Relaxed point defects in K2PbO2 (P-1)

Each is one defect in a periodic cell, named by the atoms that it adds and removes. Nearby atoms may have rearranged, and its site needn't be the most stable one. Unless it was free, the lattice is the bulk crystal's, which may come from another functional.

O in place of one Pb atom (K24O25Pb11, charge +2), loosely relaxed in r2SCAN:
60
Lattice="0.2894 -5.7534 -9.3194 0.2133 7.4398 -9.3254 10.9376 6.6023 -0.0162" pbc="T T T"
K 1.439 1.142 -17.048
O 5.604 4.976 -15.06
K 4.755 2.72 -13.978
K 10.431 6.314 -13.998
K 3.338 6.074 -13.898
Pb 1.123 3.214 -13.841
O 6.305 5.076 -13.796
Pb 8.096 3.654 -13.588
O 10.471 10.981 -12.839
O 2.755 3.78 -12.605
O 7.046 1.957 -12.545
O 9.755 4.161 -12.457
K 6.6 8.115 -11.052
K 2.938 1.479 -11.025
K 4.721 4.807 -11.027
K 8.458 11.215 -11.036
K 1.243 -1.871 -10.901
K 4.748 -1.888 -10.692
K 1.067 4.781 -10.663
Pb 2.907 8.05 -10.63
Pb 10.305 7.994 -10.629
Pb 6.699 1.653 -10.466
K 8.479 4.972 -10.273
O 6.863 -0.27 -9.563
O 5.038 2.485 -9.635
O 8.715 8.942 -9.624
O 1.435 -4.211 -9.519
O 1.014 2.235 -9.4
O 4.589 8.851 -9.39
O 8.354 2.294 -9.322
O 6.334 6.051 -9.26
O 3.138 6.19 -9.325
O 9.967 12.68 -9.251
O 10.559 6.204 -9.238
O 2.855 -0.546 -9.131
Pb 8.535 0.337 -8.132
K 2.971 3.695 -8.069
Pb 4.816 6.987 -8.121
Pb 1.293 0.417 -8.042
K 10.462 3.678 -8.012
K 6.773 10.023 -8.009
K 10.286 10.256 -7.853
K 2.975 -2.909 -7.758
K 4.872 0.35 -7.729
K 6.567 3.872 -7.665
K 8.483 6.977 -7.626
O 8.503 9.161 -6.155
O 1.244 4.605 -6.075
O 8.685 4.579 -6.119
O 4.505 3.997 -5.91
O 1.027 -2.443 -5.85
Pb 2.909 5.132 -4.858
Pb 10.286 5.28 -4.901
K 0.656 2.295 -4.823
K 8.273 2.308 -4.784
K 6.528 5.308 -4.61
Pb 4.501 2.25 -4.522
O 2.839 3.358 -3.522
O 6.127 2.942 -3.331
K 10.037 7.322 -1.723

O in place of one Pb atom (K24O25Pb11, charge -2), loosely relaxed in r2SCAN:
60
Lattice="0.2894 -5.7534 -9.3194 0.2133 7.4398 -9.3254 10.9376 6.6023 -0.0162" pbc="T T T"
K 1.394 1.108 -16.931
K 6.979 4.631 -16.849
O 4.808 5.453 -15.719
O 5.718 6.106 -14.723
K 5.197 3.54 -14.051
K 9.961 5.73 -14.148
K 3.177 6.24 -13.953
Pb 1.23 3.165 -13.758
Pb 8.617 2.601 -13.434
O 10.513 10.96 -12.793
O 2.836 3.902 -12.581
O 10.158 3.735 -12.421
O 6.929 3.366 -12.144
K 3.114 1.509 -11.052
K 6.608 8.116 -10.998
K 1.245 -1.971 -10.935
K 4.889 4.711 -10.939
K 8.427 11.267 -10.886
Pb 6.573 1.525 -10.684
Pb 10.333 7.882 -10.71
K 1.1 4.745 -10.607
Pb 2.902 7.946 -10.579
K 4.896 -1.808 -10.523
K 8.447 4.72 -10.544
O 8.777 8.882 -9.735
O 1.422 -4.332 -9.484
O 1.034 2.193 -9.496
O 5.067 2.461 -9.486
O 8.283 2.167 -9.354
O 4.573 8.81 -9.43
O 2.814 -0.53 -9.275
O 6.404 6.105 -9.165
O 3.17 6.153 -9.216
O 10.54 6.154 -9.245
O 6.948 -0.632 -9.062
O 10.048 12.575 -9.144
Pb 8.542 0.339 -8.051
Pb 1.324 0.399 -8.128
K 3.065 3.619 -8.074
K 10.334 3.61 -8.075
Pb 4.862 7.036 -8.061
K 2.878 -2.889 -7.865
K 10.259 10.173 -7.879
K 6.629 3.771 -7.756
K 4.934 0.3 -7.603
K 8.498 7.098 -7.648
O 1.264 4.524 -6.068
O 8.673 4.559 -6.062
O 8.536 9.401 -5.975
O 0.969 -2.648 -5.936
O 4.545 4.045 -5.89
Pb 2.902 5.217 -4.888
Pb 10.359 5.207 -4.932
K 0.886 2.237 -4.769
K 8.354 2.25 -4.744
K 6.511 5.285 -4.584
Pb 4.507 2.317 -4.467
O 2.941 3.527 -3.437
O 6.195 2.928 -3.32
K 10.05 7.137 -1.569

O in place of one Pb atom (K24O25Pb11, charge +1, atomic moments summing to 0.8 μB), loosely relaxed in r2SCAN:
60
Lattice="0.2894 -5.7534 -9.3194 0.2133 7.4398 -9.3254 10.9376 6.6023 -0.0162" pbc="T T T"
K 1.443 1.144 -17.066
O 5.581 5.049 -15.146
K 10.359 6.29 -14.125
K 4.781 2.765 -14.005
K 3.368 6.062 -13.873
Pb 1.138 3.215 -13.836
O 6.228 5.1 -13.849
Pb 8.097 3.682 -13.632
O 10.483 10.986 -12.838
O 7.054 2.112 -12.57
O 2.772 3.775 -12.596
O 9.769 4.227 -12.496
K 6.601 8.11 -11.063
K 3.001 1.47 -10.999
K 10.242 1.589 -11.023
K 4.785 4.693 -10.985
K 8.453 11.254 -11.004
K 1.211 -1.88 -10.928
K 4.753 -1.873 -10.66
K 1.081 4.783 -10.67
Pb 10.302 7.959 -10.674
Pb 2.898 8.045 -10.646
Pb 6.599 1.408 -10.45
K 8.437 4.855 -10.29
O 8.727 8.94 -9.686
O 1.429 -4.216 -9.528
O 5.043 2.423 -9.48
O 1.018 2.203 -9.443
O 4.584 8.85 -9.415
O 8.271 2.205 -9.295
O 6.353 6.06 -9.255
O 3.154 6.179 -9.349
O 10.526 6.181 -9.254
O 9.996 12.684 -9.264
O 6.877 -0.475 -9.222
O 2.829 -0.574 -9.134
Pb 8.591 0.342 -8.061
Pb 1.269 0.403 -8.067
K 3 3.665 -8.066
Pb 4.822 6.993 -8.141
K 10.43 3.66 -8.003
K 6.802 10.105 -8.027
K 10.317 10.271 -7.929
K 2.982 -2.911 -7.767
K 6.581 3.837 -7.67
K 4.848 0.296 -7.631
K 8.486 7.038 -7.648
O 8.612 9.297 -6.188
O 1.267 4.619 -6.107
O 8.694 4.623 -6.1
O 1.044 -2.446 -5.856
O 4.517 4.036 -5.895
K 0.596 2.335 -4.851
Pb 2.902 5.165 -4.859
Pb 10.317 5.293 -4.894
K 8.276 2.344 -4.778
K 6.528 5.376 -4.59
Pb 4.503 2.296 -4.509
O 2.829 3.385 -3.522
O 6.129 2.982 -3.314

O in place of one Pb atom (K24O25Pb11, charge -1, atomic moments summing to 0.8 μB), loosely relaxed in r2SCAN:
60
Lattice="0.2894 -5.7534 -9.3194 0.2133 7.4398 -9.3254 10.9376 6.6023 -0.0162" pbc="T T T"
K 1.381 1.114 -16.944
O 5.036 5.503 -15.577
O 5.735 6.17 -14.603
K 10.002 5.786 -14.141
K 5.103 3.282 -14.026
K 3.069 6.192 -13.855
Pb 1.209 3.15 -13.762
Pb 8.583 2.669 -13.474
O 10.528 10.97 -12.797
O 2.848 3.867 -12.608
O 10.146 3.752 -12.446
O 6.892 3.443 -12.186
K 3.077 1.517 -11.034
K 6.606 8.09 -10.984
K 1.232 -1.948 -10.948
K 4.881 4.709 -10.914
K 8.451 11.28 -10.924
Pb 6.573 1.562 -10.726
Pb 10.272 7.917 -10.68
K 4.885 -1.808 -10.591
K 1.094 4.748 -10.595
Pb 2.939 7.991 -10.55
K 8.438 4.724 -10.54
O 8.73 8.911 -9.661
O 1.456 -4.286 -9.469
O 1.008 2.194 -9.484
O 5.056 2.455 -9.506
O 8.272 2.162 -9.369
O 4.605 8.832 -9.34
O 2.817 -0.548 -9.217
O 3.179 6.176 -9.214
O 10.525 6.167 -9.249
O 6.919 -0.653 -9.091
O 6.403 6.107 -9.129
O 10.039 12.576 -9.149
Pb 8.509 0.326 -8.075
Pb 1.291 0.41 -8.115
K 3.045 3.641 -8.073
K 10.342 3.604 -8.083
Pb 4.857 7.001 -8.016
K 6.779 10.154 -7.91
K 2.911 -2.865 -7.831
K 4.926 0.402 -7.755
K 6.641 3.756 -7.763
K 10.258 10.212 -7.839
K 8.5 7.074 -7.606
O 8.695 4.557 -6.073
O 1.287 4.544 -6.045
O 8.4 9.544 -5.973
O 1.014 -2.641 -5.925
O 4.556 3.995 -5.895
Pb 2.934 5.178 -4.866
Pb 10.358 5.212 -4.938
K 0.889 2.242 -4.757
K 8.375 2.241 -4.76
K 6.537 5.249 -4.594
Pb 4.54 2.276 -4.486
O 2.96 3.442 -3.457
O 6.211 2.885 -3.325
K 10.055 7.167 -1.571

K in place of one O atom (K25O23Pb12, charge +1), loosely relaxed in r2SCAN:
60
Lattice="0.2894 -5.7534 -9.3194 0.2133 7.4398 -9.3254 10.9376 6.6023 -0.0162" pbc="T T T"
K 1.309 1.092 -17.054
O 5.276 5.31 -15.391
O 8.559 4.82 -15.233
Pb 6.963 6.105 -14.337
K 10.513 6.115 -13.967
K 4.946 3.09 -13.936
K 3.163 6.098 -13.912
Pb 1.181 3.077 -13.749
Pb 8.432 3.181 -13.69
O 6.919 4.549 -12.771
O 10.456 10.794 -12.775
O 2.783 3.818 -12.553
O 10.107 3.815 -12.579
K 4.591 -1.349 -11.224
K 3.045 1.58 -11.021
K 8.483 11.119 -10.961
K 1.217 -2.032 -10.942
K 4.915 4.742 -10.924
K 6.609 8.057 -10.931
K 1.067 4.797 -10.661
K 8.443 4.795 -10.607
Pb 10.331 7.916 -10.632
Pb 6.706 1.379 -10.518
Pb 2.993 8.059 -10.545
O 5.118 2.445 -9.575
O 1.453 -4.297 -9.481
O 8.778 8.796 -9.509
O 1.042 2.157 -9.402
O 8.362 2.326 -9.412
O 10.642 6.072 -9.305
O 3.147 6.165 -9.309
O 9.915 12.61 -9.286
O 4.62 8.828 -9.19
O 2.994 -0.559 -9.145
O 6.399 6.126 -9.021
K 5.313 -1.779 -8.519
Pb 8.448 0.376 -8.161
K 2.995 3.687 -8.23
Pb 1.342 0.323 -8.1
K 10.358 3.517 -8.02
Pb 4.728 6.898 -7.978
K 6.674 3.754 -7.779
K 10.255 10.341 -7.837
K 8.668 6.648 -7.679
K 6.991 9.237 -7.712
K 2.793 -3.013 -7.626
K 4.687 1.002 -7.485
O 1.351 4.506 -6.213
O 4.54 3.618 -6.001
O 8.67 4.509 -6.035
O 0.935 -2.63 -5.816
Pb 3.022 5.015 -5.05
K 0.851 2.166 -4.88
K 8.257 2.171 -4.775
Pb 10.289 5.124 -4.802
K 6.502 5.209 -4.708
Pb 4.521 2.116 -4.333
O 2.803 3.327 -3.598
O 6.102 2.992 -3.2
K 10.045 7.253 -1.69

K in place of one O atom (K25O23Pb12, charge +3), loosely relaxed in r2SCAN:
60
Lattice="0.2894 -5.7534 -9.3194 0.2133 7.4398 -9.3254 10.9376 6.6023 -0.0162" pbc="T T T"
K 1.426 1.094 -17.016
O 7.998 4.405 -15.465
K 5.344 4.107 -15.445
K 10.994 6.591 -13.964
Pb 1.176 3.351 -13.862
Pb 8.3 2.922 -13.816
Pb 7.837 5.852 -13.817
O 6.617 4.211 -13.019
O 9.531 4.553 -13.021
K 4.77 2.364 -12.904
O 10.54 11.102 -12.82
O 2.813 3.968 -12.665
K 6.584 8.041 -10.96
K 8.541 11.245 -11.043
K 1.185 -1.949 -10.915
K 2.811 1.351 -10.896
K 4.798 4.783 -10.922
K 4.712 -1.798 -10.619
Pb 6.846 1.233 -10.631
K 1.076 4.693 -10.56
Pb 10.318 7.918 -10.646
K 8.332 4.702 -10.496
Pb 3.071 8.047 -10.451
O 5.126 2.284 -9.98
O 8.748 8.865 -9.67
O 1.401 -4.309 -9.598
O 8.357 2.149 -9.32
O 0.955 2.183 -9.323
O 10.476 6.093 -9.295
O 6.372 6.03 -9.178
O 3.195 6.18 -9.182
O 2.75 -0.551 -9.077
O 6.804 -0.41 -9.133
O 9.947 12.529 -9.109
O 4.572 8.892 -8.964
K 6.925 10.226 -8.61
K 3.005 3.626 -8.125
Pb 1.142 0.346 -8.002
Pb 8.55 0.327 -7.972
K 10.289 3.596 -8.016
K 2.61 -2.86 -7.88
K 4.763 0.706 -7.86
Pb 4.882 6.866 -7.938
K 6.611 3.67 -7.813
K 8.441 6.921 -7.748
K 10.207 10.226 -7.745
O 1.431 4.522 -6.137
O 8.64 4.565 -6.118
O 0.989 -2.335 -5.891
O 4.586 3.662 -5.945
Pb 3.118 4.996 -4.941
Pb 10.215 5.345 -4.944
K 0.822 2.339 -4.815
K 8.326 2.273 -4.711
K 6.515 5.107 -4.67
Pb 4.569 2.096 -4.355
K 2.673 -1.068 -4.312
O 2.895 3.315 -3.49
O 6.149 2.896 -3.182
K 10.065 6.984 -1.576

K in place of one O atom (K25O23Pb12, charge -1), loosely relaxed in r2SCAN:
60
Lattice="0.2894 -5.7534 -9.3194 0.2133 7.4398 -9.3254 10.9376 6.6023 -0.0162" pbc="T T T"
K 1.356 1.038 -16.938
O 5.103 5.399 -15.479
O 8.255 4.785 -14.986
Pb 6.745 6.447 -14.503
K 4.712 3.055 -14.371
K 10.331 5.978 -13.9
K 3.164 6.142 -13.853
Pb 1.134 3.128 -13.767
O 10.474 10.862 -12.759
O 2.813 3.759 -12.596
O 9.888 3.688 -12.5
K 7.223 4.001 -12.461
K 2.99 1.423 -11.038
K 6.601 8.037 -10.981
K 1.197 -2.025 -10.948
K 8.43 11.205 -10.903
K 4.551 4.627 -10.781
K 4.81 -1.924 -10.578
K 1.012 4.71 -10.577
Pb 10.254 7.957 -10.594
Pb 6.524 1.278 -10.539
Pb 2.85 7.933 -10.528
K 8.656 4.733 -10.141
O 4.994 2.327 -9.479
O 8.695 8.865 -9.504
O 1.397 -4.306 -9.424
O 0.991 2.2 -9.394
O 8.207 2.199 -9.442
O 2.757 -0.631 -9.311
O 4.556 8.729 -9.345
O 6.867 -0.466 -9.193
O 6.343 5.887 -9.246
O 3.087 6.1 -9.193
O 10.557 6.138 -9.222
O 9.979 12.532 -9.177
Pb 1.317 0.357 -8.088
Pb 4.859 6.872 -8.079
Pb 8.585 0.398 -8.024
K 2.99 3.545 -7.989
K 6.681 10.196 -7.971
K 10.454 3.479 -7.926
K 2.949 -2.847 -7.789
K 8.417 6.787 -7.756
K 4.741 0.259 -7.744
K 6.566 3.587 -7.687
K 10.216 10.261 -7.734
O 8.692 4.47 -6.137
O 1.349 4.52 -5.995
O 4.573 3.948 -5.872
O 0.991 -2.568 -5.811
Pb 8.873 8.492 -5.063
Pb 3.021 5.171 -4.85
Pb 10.242 5.191 -4.861
K 8.304 2.169 -4.762
K 1.194 2.162 -4.73
K 6.575 5.264 -4.607
Pb 4.617 2.234 -4.424
O 3.013 3.484 -3.41
O 6.228 2.935 -3.244
K 9.945 7.174 -1.675

K in place of one O atom (K25O23Pb12, charge +2, atomic moments summing to 0.5 μB), loosely relaxed in r2SCAN:
60
Lattice="0.2894 -5.7534 -9.3194 0.2133 7.4398 -9.3254 10.9376 6.6023 -0.0162" pbc="T T T"
K 1.308 1.137 -17.037
O 5.304 5.058 -15.155
O 8.489 4.8 -15.009
K 4.749 2.804 -13.953
Pb 6.851 5.718 -13.883
K 3.102 6.061 -13.934
K 10.543 6.094 -13.893
Pb 8.672 2.961 -13.763
Pb 1.098 3.062 -13.728
O 10.41 10.843 -12.783
O 10.2 3.753 -12.562
O 6.908 3.747 -12.536
O 2.706 3.8 -12.545
K 4.721 -1.482 -11.077
K 2.976 1.546 -11.017
Pb 6.684 1.825 -11.001
K 4.795 4.869 -11.018
K 8.486 11.118 -10.982
K 1.297 -1.982 -10.925
K 6.633 8.184 -10.895
K 1.032 4.819 -10.672
K 8.546 4.856 -10.673
Pb 10.329 7.985 -10.57
Pb 3.026 8.13 -10.553
O 5.131 2.56 -9.811
O 8.295 2.296 -9.583
O 1.463 -4.264 -9.495
O 8.789 8.865 -9.422
O 1.042 2.196 -9.327
O 10.662 6.101 -9.313
O 3.134 6.241 -9.315
O 6.392 6.145 -9.16
O 4.64 8.922 -9.17
O 9.855 12.666 -9.232
O 3.037 -0.498 -9.046
Pb 8.317 0.424 -8.282
K 5.261 -1.654 -8.217
K 2.926 3.805 -8.247
K 10.352 3.534 -8.093
Pb 1.327 0.337 -8.043
Pb 4.78 6.928 -8.035
K 6.687 3.807 -7.906
K 10.231 10.386 -7.754
K 4.656 1.274 -7.655
K 8.636 6.661 -7.729
K 2.775 -3.066 -7.605
K 6.974 9.309 -7.621
O 1.361 4.545 -6.164
O 4.538 3.623 -6.071
O 8.666 4.472 -6.129
O 0.904 -2.697 -5.854
Pb 3.074 5.037 -5.046
K 0.994 2.164 -4.853
Pb 10.273 5.113 -4.888
K 8.27 2.16 -4.819
K 6.521 5.169 -4.793
Pb 4.572 2.124 -4.386
O 2.918 3.37 -3.575
O 6.166 2.99 -3.27
K 10.129 7.216 -1.706

K in place of one Pb atom (K25O24Pb11, charge -1), relaxed in r2SCAN:
60
Lattice="0.2894 -5.7534 -9.3194 0.2133 7.4398 -9.3254 10.9376 6.6023 -0.0162" pbc="T T T"
K 6.907 4.469 -17.174
K 1.397 1.096 -16.993
O 4.983 5.404 -15.546
O 8.73 4.643 -15.23
K 6.912 6.185 -14.179
K 4.948 3.216 -14.101
K 3.089 6.089 -13.992
K 10.492 6.012 -13.935
Pb 1.116 3.089 -13.734
Pb 8.455 3.134 -13.704
O 10.452 10.941 -12.778
O 2.737 3.781 -12.567
O 6.898 4.144 -12.551
O 10.156 3.778 -12.499
K 3.037 1.477 -11.023
K 1.222 -2.017 -10.931
K 4.851 4.608 -10.922
K 6.615 8.052 -10.901
K 8.436 11.204 -10.889
K 4.794 -1.907 -10.577
Pb 6.587 1.387 -10.592
K 1.065 4.731 -10.596
K 8.426 4.692 -10.55
Pb 2.892 7.913 -10.613
Pb 10.228 7.923 -10.611
O 1.406 -4.361 -9.532
O 5.059 2.317 -9.466
O 8.702 8.885 -9.532
O 0.981 2.17 -9.438
O 8.269 2.167 -9.364
O 4.557 8.753 -9.415
O 2.74 -0.579 -9.283
O 6.858 -0.499 -9.257
O 3.135 6.098 -9.268
O 10.481 6.131 -9.245
O 9.982 12.61 -9.172
O 6.365 6.034 -9.121
Pb 8.5 0.323 -8.064
Pb 1.261 0.351 -8.11
K 3.068 3.564 -8.062
K 10.345 3.576 -8.099
Pb 4.79 6.953 -8.057
K 2.912 -2.92 -7.795
K 6.609 3.705 -7.751
K 10.26 10.267 -7.793
K 4.78 0.179 -7.7
K 8.45 6.934 -7.636
O 1.405 4.515 -6.09
O 8.655 4.552 -6.085
O 0.895 -2.705 -5.901
O 4.624 3.975 -5.872
Pb 3.014 5.161 -4.875
Pb 10.318 5.187 -4.921
K 0.919 2.195 -4.765
K 8.343 2.276 -4.788
K 6.565 5.296 -4.572
Pb 4.58 2.245 -4.477
O 2.982 3.408 -3.476
O 6.227 2.869 -3.283
K 9.972 7.193 -1.706

Pb in place of one O atom (K24O23Pb13, charge +2), loosely relaxed in r2SCAN:
60
Lattice="0.2894 -5.7534 -9.3194 0.2133 7.4398 -9.3254 10.9376 6.6023 -0.0162" pbc="T T T"
K 3.07 2.677 -16.078
O 5.153 4.7 -15.165
O 8.471 4.68 -15.103
Pb 6.821 5.751 -14.112
K 10.472 6.019 -13.862
K 3.195 6.173 -13.885
Pb 8.54 2.994 -13.647
Pb 1.208 3.144 -13.566
Pb 5.1 3.115 -13.575
O 10.638 11.029 -12.681
O 3.123 3.847 -12.64
O 10.126 3.735 -12.485
K 3.107 1.535 -11.048
K 1.305 -1.983 -10.861
K 6.617 8.107 -10.939
K 8.451 11.242 -10.917
K 4.892 -1.738 -10.685
K 4.765 4.755 -10.66
Pb 10.193 8.006 -10.643
Pb 6.717 1.384 -10.539
K 8.536 4.716 -10.482
K 1.097 4.793 -10.472
Pb 2.997 7.952 -10.287
O 0.968 2.282 -9.509
O 5.179 2.415 -9.523
O 8.689 8.905 -9.478
O 2.842 -0.317 -9.28
O 8.371 2.173 -9.289
O 6.573 5.974 -9.255
O 10.562 6.175 -9.337
O 9.923 12.538 -9.183
O 1.586 -4.288 -9.11
O 6.806 -0.433 -9.143
O 4.669 8.769 -9.114
O 3.249 6.171 -8.905
Pb 1.245 0.51 -8.163
Pb 8.534 0.325 -8
K 3.072 3.55 -8.02
K 10.459 3.6 -7.979
Pb 5.182 6.84 -7.956
K 6.744 10.156 -8.043
K 3.254 -2.357 -7.947
K 4.864 0.609 -7.687
K 6.743 3.688 -7.682
K 8.597 6.864 -7.661
K 10.19 10.181 -7.715
K 0.899 6.468 -7.633
O 1.314 4.379 -6.032
O 8.786 4.559 -5.992
O 4.606 3.838 -5.879
O 1.115 -2.749 -5.806
Pb 2.997 5.078 -4.913
Pb 10.457 5.22 -4.894
K 1.023 2.125 -4.666
K 8.384 2.266 -4.66
K 6.534 5.273 -4.618
Pb 4.586 2.213 -4.374
O 2.985 3.442 -3.413
O 6.226 2.938 -3.245
K 10.155 7.225 -1.504

Pb in place of one O atom (K24O23Pb13, charge +4), loosely relaxed in r2SCAN:
60
Lattice="0.2894 -5.7534 -9.3194 0.2133 7.4398 -9.3254 10.9376 6.6023 -0.0162" pbc="T T T"
K 1.382 1.043 -16.991
K 3.239 4.259 -16.681
O 8.439 5.145 -15.176
O 5.228 5.324 -15.135
K 10.554 6.157 -13.95
K 4.781 2.855 -13.906
Pb 6.841 5.865 -13.881
Pb 1.03 3.086 -13.795
K 2.994 6.01 -13.718
O 10.144 3.704 -12.799
O 7.028 3.827 -12.763
O 10.363 10.873 -12.796
O 2.646 3.713 -12.574
Pb 7.39 1.894 -11.592
K 2.816 1.373 -11.307
K 0.947 -2.102 -11.127
K 8.446 11.174 -10.962
K 4.785 4.489 -10.95
O 5.368 1.856 -10.799
K 6.638 7.916 -10.784
K 8.538 4.911 -10.716
K 1.047 4.649 -10.612
Pb 10.309 8.012 -10.598
Pb 3.007 7.677 -10.46
K 3.695 -2.499 -10.222
Pb 5.538 -0.089 -9.88
O 8.377 2.356 -9.661
O 1.627 -4.289 -9.494
O 8.739 8.858 -9.476
O 1.051 2.203 -9.354
O 10.783 6.123 -9.34
O 6.4 5.805 -9.223
O 4.626 8.532 -9.191
O 9.802 12.73 -9.238
O 3.449 -0.167 -9.089
O 3.163 5.918 -9.117
Pb 8.485 0.66 -8.237
Pb 1.437 0.41 -8.139
K 10.508 3.642 -8.112
K 3.008 3.518 -7.993
Pb 4.922 6.688 -7.977
K 6.598 10.012 -7.872
K 6.679 3.605 -7.818
K 8.573 6.689 -7.796
K 10.164 10.392 -7.791
K 4.643 0.383 -6.663
O 8.618 4.38 -6.158
O 1.337 4.46 -6.172
O 0.919 -2.618 -5.844
O 4.621 3.695 -5.724
Pb 2.952 5.122 -4.99
K 1.067 2.118 -4.901
Pb 10.196 5.127 -4.928
K 6.523 5.457 -4.89
Pb 8.433 8.911 -4.912
K 8.318 2.142 -4.838
Pb 4.772 2.771 -3.739
O 2.76 3.476 -3.459
O 5.556 4.405 -2.364
K 10.32 7.166 -1.781

Pb in place of one O atom (K24O23Pb13, charge -2), loosely relaxed in r2SCAN:
60
Lattice="0.2894 -5.7534 -9.3194 0.2133 7.4398 -9.3254 10.9376 6.6023 -0.0162" pbc="T T T"
K 1.406 1.118 -17.02
O 5.109 5.442 -15.418
O 8.577 5.097 -15.313
K 4.068 3.126 -14.7
Pb 6.808 5.738 -14.061
K 10.514 6.27 -13.996
K 3.109 6.131 -13.826
Pb 0.96 3.136 -13.674
Pb 6.698 2.802 -13.014
O 10.344 10.977 -12.747
O 10.389 3.981 -12.648
O 2.603 3.809 -12.528
K 3.121 1.465 -11.016
K 10.168 1.528 -10.966
K 6.601 8.068 -11.007
K 1.291 -1.913 -10.924
K 4.697 4.515 -10.873
K 8.524 4.646 -10.757
K 8.386 11.265 -10.805
K 0.998 4.738 -10.568
Pb 10.238 7.948 -10.619
Pb 2.862 8.009 -10.602
K 4.87 -1.822 -10.498
Pb 6.545 1.211 -10.364
O 1.407 -4.259 -9.474
O 8.693 8.872 -9.53
O 0.992 2.182 -9.43
O 3.074 6.129 -9.377
O 4.54 8.772 -9.368
O 5.019 2.324 -9.31
O 6.338 5.986 -9.302
O 10.502 6.12 -9.291
O 2.8 -0.528 -9.191
O 8.261 2.108 -9.194
O 10.046 12.616 -9.182
O 6.942 -0.67 -8.836
Pb 1.242 0.386 -8.089
Pb 4.802 6.862 -8.143
K 3.043 3.565 -8.04
K 10.328 3.554 -8.035
K 2.924 -2.764 -7.853
Pb 8.632 0.254 -7.876
K 6.636 10.055 -7.876
K 6.639 3.724 -7.759
K 8.406 6.809 -7.761
K 10.264 10.297 -7.806
K 4.857 0.269 -7.504
O 1.412 4.568 -6.12
O 8.69 4.566 -6.097
O 4.629 3.979 -5.875
O 0.959 -2.652 -5.842
Pb 3.056 5.274 -4.954
Pb 8.98 8.875 -5.005
Pb 10.293 5.235 -4.893
K 8.219 2.229 -4.755
K 1.246 2.287 -4.729
K 6.576 5.282 -4.553
Pb 4.559 2.343 -4.367
O 3.059 3.682 -3.39
O 6.201 2.957 -3.193

Pb in place of one O atom (K24O23Pb13, charge +3, atomic moments summing to 0.5 μB), loosely relaxed in r2SCAN:
60
Lattice="0.2894 -5.7534 -9.3194 0.2133 7.4398 -9.3254 10.9376 6.6023 -0.0162" pbc="T T T"
K 3.025 2.667 -16.135
O 5.177 4.729 -15.094
O 8.449 4.652 -15.031
Pb 6.842 5.793 -14.13
K 3.163 6.174 -13.867
K 10.497 6.022 -13.818
Pb 8.641 2.881 -13.705
Pb 1.165 3.141 -13.6
Pb 5.05 3.052 -13.615
O 3.154 3.769 -12.721
O 10.65 11.05 -12.686
O 10.119 3.686 -12.502
K 3.075 1.527 -11.033
K 1.321 -1.987 -10.853
K 6.618 8.125 -10.927
K 8.448 11.234 -10.921
K 4.891 -1.752 -10.679
K 4.718 4.768 -10.66
Pb 10.19 8.022 -10.637
Pb 6.738 1.413 -10.55
K 8.545 4.711 -10.47
K 1.063 4.79 -10.459
Pb 3.012 7.954 -10.272
O 5.179 2.435 -9.567
O 0.961 2.29 -9.487
O 8.688 8.904 -9.455
O 10.56 6.173 -9.362
O 2.837 -0.322 -9.271
O 8.377 2.169 -9.264
O 6.548 5.97 -9.274
O 6.787 -0.415 -9.191
O 9.892 12.523 -9.16
O 1.588 -4.282 -9.123
O 4.671 8.781 -9.085
O 3.252 6.187 -8.864
Pb 1.233 0.498 -8.164
K 6.758 10.15 -8.052
Pb 8.494 0.31 -8.001
K 3.059 3.567 -7.998
K 10.458 3.604 -7.986
K 3.257 -2.339 -7.916
Pb 5.193 6.853 -7.945
K 4.841 0.637 -7.735
K 6.733 3.695 -7.685
K 8.591 6.826 -7.697
K 10.19 10.176 -7.699
K 0.872 6.452 -7.634
O 1.333 4.426 -5.994
O 8.784 4.568 -5.998
O 4.618 3.886 -5.88
O 1.109 -2.74 -5.814
Pb 3.027 5.099 -4.889
Pb 10.451 5.232 -4.909
K 1.086 2.133 -4.673
K 8.389 2.279 -4.666
K 6.559 5.267 -4.606
Pb 4.612 2.237 -4.398
O 3.014 3.449 -3.42
O 6.239 2.933 -3.249
K 10.173 7.201 -1.469

Pb in place of one O atom (K24O23Pb13, charge +1, atomic moments summing to 0.5 μB), loosely relaxed in r2SCAN:
60
Lattice="0.2894 -5.7534 -9.3194 0.2133 7.4398 -9.3254 10.9376 6.6023 -0.0162" pbc="T T T"
K 1.366 1.08 -16.982
O 8.652 5.106 -15.238
K 3.513 2.809 -14.967
O 5.427 4.688 -14.958
Pb 7.012 5.943 -14.082
K 10.67 6.219 -13.877
K 3.202 5.934 -13.775
Pb 0.833 3.128 -13.504
Pb 6.135 3.105 -13.356
O 10.373 11.183 -12.687
O 10.265 3.852 -12.602
O 2.604 3.714 -12.497
K 3.061 1.458 -11.016
K 1.28 -1.959 -10.919
K 6.628 8.102 -10.936
K 4.598 4.589 -10.766
K 8.409 11.252 -10.817
K 4.848 -1.824 -10.567
K 8.493 4.662 -10.645
Pb 10.176 7.978 -10.568
Pb 6.68 1.317 -10.461
K 1.018 4.77 -10.491
Pb 2.939 7.966 -10.532
O 1.46 -4.29 -9.451
O 0.969 2.185 -9.426
O 5.109 2.304 -9.449
O 8.681 8.907 -9.402
O 8.333 2.189 -9.296
O 6.381 5.955 -9.325
O 10.503 6.112 -9.319
O 4.589 8.79 -9.285
O 2.813 -0.515 -9.159
O 3.124 6.138 -9.198
O 6.833 -0.475 -9.074
O 9.974 12.625 -9.105
Pb 1.212 0.387 -8.102
Pb 4.921 6.866 -8.103
K 3.049 3.546 -8.03
K 10.385 3.551 -8.041
K 6.716 10.12 -7.968
K 2.935 -2.761 -7.912
Pb 8.557 0.354 -7.934
K 10.303 10.3 -7.756
K 6.661 3.722 -7.743
K 8.438 6.78 -7.75
K 4.807 0.436 -7.64
O 1.422 4.477 -6.07
O 8.73 4.596 -6.094
O 4.645 3.841 -5.869
O 1.026 -2.814 -5.815
Pb 10.409 5.249 -4.989
Pb 3.084 5.106 -4.902
Pb 8.778 8.91 -4.862
K 1.194 2.144 -4.723
K 8.26 2.33 -4.736
K 6.572 5.272 -4.588
Pb 4.614 2.216 -4.353
O 3.036 3.471 -3.404
O 6.219 2.952 -3.192
K 10.035 7.184 -1.631
